Relaxed structures: C2/m TaSb2(001) on P63mc ZnO(11-20)

3 cells of TaSb2(001) on 2 of ZnO(11-20), with [1-30] along [1-101]; the film is strained by +1.6% and +1.6% in the plane and −1.2% along its normal. The learned potential PET-MAD placed the film on the substrate, for up to three pairs of terminations. DFT then relaxed up to 6 Å on each side of the interface, with the rest of the substrate held and the rest of the film rigid, and the same atoms of each slab alone.

The strained slab of C2/m TaSb2(001) alone (24 Sb and 12 Ta atoms), relaxed in r2SCAN+rVV10:
36
Lattice="5.2019 5.5981 0 -5.2019 5.5981 0 0 0 25.6" pbc="T T F"
Sb 2.043 3.102 6.7
Sb -3.159 4.968 6.7
Sb 2.043 6.834 6.7
Ta -1.032 3.104 6.762
Ta 4.17 4.97 6.762
Ta -1.032 6.836 6.762
Sb -0.092 1.239 8.615
Sb -0.093 4.971 8.615
Sb -0.093 8.703 8.615
Ta -2.331 3.102 9.077
Ta 2.871 4.968 9.077
Ta -2.331 6.834 9.077
Sb 1.953 3.087 11.092
Sb -3.249 4.953 11.092
Sb 1.953 6.819 11.092
Sb -0.813 3.136 11.584
Sb 4.389 5.002 11.584
Sb -0.813 6.868 11.584
Ta -1.722 4.994 13.549
Ta 3.479 6.86 13.549
Ta -1.722 8.726 13.549
Sb 1.238 4.952 14.101
Sb -3.964 6.818 14.101
Sb 1.238 8.684 14.101
Sb -1.026 3.114 15.724
Sb 4.176 4.98 15.724
Sb -1.026 6.846 15.724
Ta 1.944 3.099 16.217
Ta -3.258 4.965 16.217
Ta 1.944 6.831 16.217
Sb 0.971 1.239 18.241
Sb 0.971 4.971 18.241
Sb 0.971 8.703 18.241
Sb -2.071 4.967 18.866
Sb 3.131 6.833 18.866
Sb -2.071 8.699 18.866

The interface (56 O, 24 Sb, 12 Ta and 56 Zn atoms), relaxed in r2SCAN+rVV10:
148
Lattice="5.2019 5.5981 0 -5.2019 5.5981 0 0 0 50.4" pbc="T T F"
O 0.642 4.628 7.06
O -1.96 6.578 7.058
O 3.242 6.578 7.058
O 0.642 10.227 7.06
Zn -0.137 0.711 7.303
Zn -2.737 4.895 7.305
Zn 2.465 4.895 7.305
Zn -0.137 6.309 7.303
Zn 0 3.692 8.627
Zn -2.601 7.509 8.628
Zn 2.601 7.509 8.628
Zn 0 9.29 8.627
O 0.631 1.843 8.679
O -1.97 3.761 8.678
O 3.232 3.761 8.678
O 0.631 7.442 8.679
Zn -0.009 0.916 10.309
Zn -2.609 4.683 10.311
O 0.618 4.651 10.276
Zn 2.592 4.683 10.311
O -1.984 6.548 10.276
Zn -0.009 6.514 10.309
O 3.218 6.548 10.276
O 0.618 10.249 10.276
O 0.627 1.866 11.898
O -1.973 3.732 11.898
Zn 0.002 3.732 11.898
O 3.228 3.732 11.898
Zn -2.599 7.464 11.898
O 0.627 7.464 11.898
Zn 2.603 7.464 11.898
Zn 0.002 9.33 11.898
Zn 0.002 0.933 13.514
Zn -2.599 4.665 13.514
O 0.627 4.665 13.514
Zn 2.603 4.665 13.514
O -1.974 6.531 13.514
Zn 0.002 6.531 13.514
O 3.228 6.531 13.514
O 0.627 10.263 13.514
O 0.627 1.866 15.13
O -1.973 3.732 15.13
Zn 0.002 3.732 15.13
O 3.228 3.732 15.13
Zn -2.599 7.464 15.13
O 0.627 7.464 15.13
Zn 2.603 7.464 15.13
Zn 0.002 9.33 15.13
Zn 0.002 0.933 16.746
Zn -2.599 4.665 16.746
O 0.627 4.665 16.746
Zn 2.603 4.665 16.746
O -1.974 6.531 16.746
Zn 0.002 6.531 16.746
O 3.228 6.531 16.746
O 0.627 10.263 16.746
O 0.627 1.866 18.362
O -1.973 3.732 18.362
Zn 0.002 3.732 18.362
O 3.228 3.732 18.362
Zn -2.599 7.464 18.362
O 0.627 7.464 18.362
Zn 2.603 7.464 18.362
Zn 0.002 9.33 18.362
Zn 0.002 0.933 19.978
Zn -2.599 4.665 19.978
O 0.627 4.665 19.978
Zn 2.603 4.665 19.978
O -1.974 6.531 19.978
Zn 0.002 6.531 19.978
O 3.228 6.531 19.978
O 0.627 10.263 19.978
O 0.627 1.866 21.595
O -1.973 3.732 21.595
Zn 0.002 3.732 21.595
O 3.228 3.732 21.595
Zn -2.599 7.464 21.595
O 0.627 7.464 21.595
Zn 2.603 7.464 21.595
Zn 0.002 9.33 21.595
Zn -0.003 0.918 23.187
Zn 2.586 4.649 23.22
Zn -2.608 4.669 23.2
O 0.612 4.664 23.217
O -1.993 6.536 23.223
Zn -0.019 6.524 23.201
O 3.226 6.507 23.181
O 0.62 10.25 23.218
Zn 2.56 7.464 24.735
O 0.608 1.886 24.761
O -1.985 3.729 24.83
Zn -2.631 7.499 24.823
O 0.599 7.465 24.802
Zn -0.037 9.317 24.829
Zn 0.006 3.751 24.857
O 3.191 3.763 24.877
Zn -2.668 4.764 26.333
Zn -0.04 0.936 26.376
O 3.186 6.534 26.366
O -1.971 6.579 26.438
O 0.569 10.268 26.434
O 0.609 4.719 26.468
Zn 2.576 4.655 26.529
Zn 0.002 6.591 26.495
Zn 2.516 7.748 27.694
O 0.622 1.948 27.825
O -1.971 3.996 28.047
O 0.662 7.623 27.974
Zn -0.021 3.738 28.063
Zn -2.692 7.286 28.093
O 3.222 3.672 28.184
Zn 0.004 9.414 28.167
Sb -3.152 4.928 29.69
Sb 1.915 3.712 29.908
Sb 3.4 6.92 29.998
Ta -2.301 7.058 31.682
Ta -2.22 3.362 31.874
Ta 2.974 5.151 31.974
Sb 0.082 1.465 32.22
Sb -0.054 5.219 32.232
Sb -0.04 8.883 32.231
Sb 2.215 3.252 33.913
Sb -2.992 5.247 33.866
Sb 2.206 7.068 33.938
Ta -0.813 3.353 34.374
Ta 4.429 5.155 34.4
Ta -0.761 7.054 34.387
Sb 0.136 1.44 36.38
Sb 0.136 5.172 36.38
Sb 0.136 8.904 36.38
Sb -2.299 3.356 36.873
Sb 2.903 5.222 36.873
Sb -2.299 7.088 36.873
Ta -1.404 5.211 38.853
Ta 3.797 7.077 38.853
Ta -1.404 8.943 38.853
Sb 0.854 3.341 39.288
Sb -4.348 5.207 39.288
Sb 0.854 7.073 39.288
Sb -2.2 3.345 41.062
Sb 3.002 5.212 41.062
Sb -2.2 7.078 41.062
Ta 0.116 1.475 41.333
Ta 0.116 5.207 41.333
Ta 0.116 8.939 41.333
Sb -0.285 3.338 43.348
Sb -0.285 7.07 43.348
Sb -0.285 10.802 43.348

The strained slab of C2/m TaSb2(001) alone (24 Sb and 12 Ta atoms), relaxed in r2SCAN+rVV10:
36
Lattice="5.2019 5.5981 0 -5.2019 5.5981 0 0 0 26.88" pbc="T T F"
Sb -1.803 5.275 6.722
Sb 3.406 6.962 6.723
Sb 1.787 3.323 6.795
Ta 2.887 5.065 8.64
Ta -2.314 7.177 8.638
Ta -2.344 3.321 8.672
Sb -0.024 1.446 9.066
Sb -0.025 5.194 9.063
Sb -0.054 8.918 9.072
Sb -3.04 5.236 10.71
Sb 2.161 7.006 10.711
Sb 2.178 3.322 10.818
Ta -0.886 3.321 11.123
Ta 4.379 5.17 11.211
Ta -0.824 7.065 11.21
Sb 0.084 1.439 13.182
Sb 0.084 5.171 13.182
Sb 0.084 8.903 13.182
Sb -2.351 3.354 13.674
Sb 2.85 5.22 13.674
Sb -2.351 7.086 13.674
Ta -1.457 5.209 15.655
Ta 3.745 7.075 15.655
Ta -1.456 8.941 15.655
Sb 0.802 3.34 16.09
Sb -4.4 5.206 16.09
Sb 0.802 7.072 16.09
Sb -2.252 3.344 17.864
Sb 2.95 5.21 17.864
Sb -2.252 7.076 17.864
Ta 0.063 1.473 18.134
Ta 0.064 5.205 18.134
Ta 0.064 8.937 18.134
Sb -0.337 3.336 20.149
Sb -0.337 7.069 20.149
Sb -0.337 10.8 20.149

The interface (56 O, 24 Sb, 12 Ta and 56 Zn atoms), relaxed in r2SCAN+rVV10:
148
Lattice="5.2019 5.5981 0 -5.2019 5.5981 0 0 0 48" pbc="T T F"
O 0.642 4.628 6.528
O -1.96 6.578 6.525
O 3.242 6.578 6.525
O 0.642 10.227 6.528
Zn -0.137 0.711 6.771
Zn -2.737 4.895 6.773
Zn 2.465 4.895 6.773
Zn -0.137 6.309 6.771
O 0.631 1.843 8.147
Zn 0 3.692 8.094
O -1.97 3.761 8.146
O 3.232 3.761 8.146
O 0.631 7.442 8.147
Zn -2.601 7.509 8.096
Zn 2.601 7.509 8.096
Zn 0 9.29 8.094
O 0.618 4.651 9.744
O -1.984 6.548 9.743
O 3.218 6.548 9.743
O 0.618 10.249 9.744
Zn -0.009 0.916 9.777
Zn -2.609 4.683 9.778
Zn 2.592 4.683 9.778
Zn -0.009 6.514 9.777
O 0.627 1.866 11.366
O -1.973 3.732 11.366
Zn 0.002 3.732 11.366
O 3.228 3.732 11.366
Zn -2.599 7.464 11.366
O 0.627 7.464 11.366
Zn 2.603 7.464 11.366
Zn 0.002 9.33 11.366
Zn 0.002 0.933 12.982
Zn -2.599 4.665 12.982
O 0.627 4.665 12.982
Zn 2.603 4.665 12.982
O -1.974 6.531 12.982
Zn 0.002 6.531 12.982
O 3.228 6.531 12.982
O 0.627 10.263 12.982
O 0.627 1.866 14.598
O -1.973 3.732 14.598
Zn 0.002 3.732 14.598
O 3.228 3.732 14.598
Zn -2.599 7.464 14.598
O 0.627 7.464 14.598
Zn 2.603 7.464 14.598
Zn 0.002 9.33 14.598
Zn 0.002 0.933 16.214
Zn -2.599 4.665 16.214
O 0.627 4.665 16.214
Zn 2.603 4.665 16.214
O -1.974 6.531 16.214
Zn 0.002 6.531 16.214
O 3.228 6.531 16.214
O 0.627 10.263 16.214
O 0.627 1.866 17.83
O -1.973 3.732 17.83
Zn 0.002 3.732 17.83
O 3.228 3.732 17.83
Zn -2.599 7.464 17.83
O 0.627 7.464 17.83
Zn 2.603 7.464 17.83
Zn 0.002 9.33 17.83
Zn 0.002 0.933 19.446
Zn -2.599 4.665 19.446
O 0.627 4.665 19.446
Zn 2.603 4.665 19.446
O -1.974 6.531 19.446
Zn 0.002 6.531 19.446
O 3.228 6.531 19.446
O 0.627 10.263 19.446
O 0.627 1.866 21.062
O -1.973 3.732 21.062
Zn 0.002 3.732 21.062
O 3.228 3.732 21.062
Zn -2.599 7.464 21.062
O 0.627 7.464 21.062
Zn 2.603 7.464 21.062
Zn 0.002 9.33 21.062
Zn -0.007 0.943 22.671
Zn -2.604 4.683 22.662
O 0.63 4.695 22.654
Zn 2.599 4.682 22.658
O -1.967 6.543 22.686
O 3.22 6.55 22.693
Zn 0.007 6.554 22.701
O 0.624 10.276 22.661
O 3.215 3.725 24.249
O 0.635 1.897 24.27
O -1.966 3.755 24.262
Zn -0.003 3.76 24.25
Zn -2.59 7.454 24.308
Zn 2.59 7.507 24.299
Zn -0.022 9.323 24.251
O 0.611 7.464 24.36
Zn -0.04 0.919 25.832
O 0.672 10.293 25.804
Zn -2.568 4.659 25.926
O 0.613 4.711 25.878
Zn 2.585 4.669 25.868
O 3.187 6.529 25.901
O -1.945 6.539 25.961
Zn 0.014 6.575 26.016
Zn -0.07 3.59 27.32
O 0.616 1.778 27.436
O -1.973 3.585 27.397
O 3.332 3.765 27.374
Zn -2.656 7.632 27.409
Zn 0.012 9.523 27.441
Zn 2.686 7.367 27.589
O 0.643 7.626 27.72
Sb -4.5 5.798 29.411
Sb 0.499 4.469 29.67
Sb 0.277 7.297 29.761
Sb 3.067 6.092 30.067
Sb -2.469 7.855 30.145
Sb -2.276 4.139 30.311
Ta 2 4.213 32.052
Ta -3.236 5.991 32.147
Ta 1.971 7.871 32.071
Sb -0.231 9.746 32.631
Sb -0.218 2.304 32.651
Sb -0.263 6.035 32.707
Sb 2.701 6.043 34.22
Sb -2.52 7.919 34.233
Sb -2.514 4.153 34.266
Ta 0.501 4.171 34.781
Ta -4.701 6.037 34.781
Ta 0.501 7.903 34.781
Sb -0.407 2.294 36.747
Sb -0.407 6.026 36.747
Sb -0.407 9.758 36.747
Sb 2.029 4.209 37.239
Sb -3.173 6.075 37.239
Sb 2.029 7.941 37.239
Ta 1.126 2.331 39.227
Ta 1.126 6.063 39.227
Ta 1.126 9.795 39.227
Sb -1.153 4.197 39.665
Sb 4.049 6.063 39.665
Sb -1.153 7.929 39.665
Ta -0.293 2.333 41.56
Sb 1.862 4.198 41.593
Sb -3.34 6.064 41.593
Ta -0.293 6.065 41.56
Sb 1.862 7.93 41.593
Ta -0.293 9.797 41.56

The strained slab of C2/m TaSb2(001) alone (24 Sb and 12 Ta atoms), relaxed in r2SCAN+rVV10:
36
Lattice="5.2019 5.5981 0 -5.2019 5.5981 0 0 0 25.6" pbc="T T F"
Sb 0.83 4.313 6.76
Sb -4.372 6.177 6.76
Sb 0.831 8.044 6.759
Sb -2.262 4.312 7.467
Sb 2.939 6.179 7.467
Sb -2.264 8.044 7.466
Ta 1.926 4.313 9.399
Ta -3.275 6.178 9.399
Ta 1.926 8.044 9.399
Sb -0.273 2.446 9.911
Sb -0.273 6.178 9.911
Sb -0.273 9.91 9.911
Sb -2.562 4.314 11.527
Sb 2.64 6.18 11.527
Sb -2.562 8.046 11.526
Ta 0.442 0.579 12.049
Ta 0.442 4.311 12.049
Ta 0.442 8.043 12.049
Sb -0.465 2.434 14.015
Sb -0.465 6.166 14.015
Sb -0.465 9.898 14.015
Sb 1.97 4.349 14.508
Sb -3.232 6.215 14.508
Sb 1.97 8.081 14.508
Ta 1.067 2.471 16.495
Ta 1.067 6.203 16.495
Ta 1.067 9.935 16.495
Sb -1.212 4.337 16.933
Sb 3.99 6.203 16.933
Sb -1.212 8.069 16.933
Ta -0.352 2.473 18.828
Ta -0.352 6.205 18.828
Ta -0.352 9.937 18.828
Sb 1.803 4.338 18.861
Sb -3.398 6.204 18.861
Sb 1.803 8.07 18.861
